Relaxed surfaces of ZnN4B4 (P-3m1)

Miller indices refer to the conventional cell with roughly a = 2.5 Å, c = 33.3 Å. A slab's termination, or an adsorbate's site, needn't be the most stable one. Unless it was free, the lattice is the bulk crystal's, which may come from another functional.

A (0001) slab (8 B, 8 N and 2 Zn atoms), relaxed in r2SCAN with the first 10 atoms held:
18
Lattice="2.5027 0 0 -1.2513 2.1674 0 0 0 44.4455" pbc="T T F"
B 1.251 0.722 13.856
N 0 1.445 13.856
N 1.251 0.722 17.299
B 0 1.445 17.299
B 1.251 0.722 20.742
N 0 1.445 20.742
N 1.251 0.722 24.193
B 0 1.445 24.194
Zn 1.251 0.722 27.805
Zn 0 1.445 30.413
B 1.251 0.722 6.971
N 0 1.445 6.969
N 1.251 0.722 10.413
B 0 1.445 10.413
B 1.251 0.722 34.005
N 0 1.445 34.007
N 1.251 0.722 37.455
B 0 1.445 37.453

A (0001) slab (8 B, 8 N and 2 Zn atoms), relaxed in r2SCAN:
18
Lattice="2.5027 0 0 -1.2513 2.1674 0 0 0 44.4463" pbc="T T F"
B 1.251 0.722 7.026
N 0 1.445 7.024
N 1.251 0.722 10.469
B 0 1.445 10.469
B 1.251 0.722 13.914
N 0 1.445 13.914
N 1.251 0.722 17.365
B 0 1.445 17.368
Zn 1.251 0.722 20.961
Zn 0 1.445 23.485
B 1.251 0.722 27.079
N 0 1.445 27.081
N 1.251 0.722 30.532
B 0 1.445 30.532
B 1.251 0.722 33.978
N 0 1.445 33.978
N 1.251 0.722 37.422
B 0 1.445 37.421
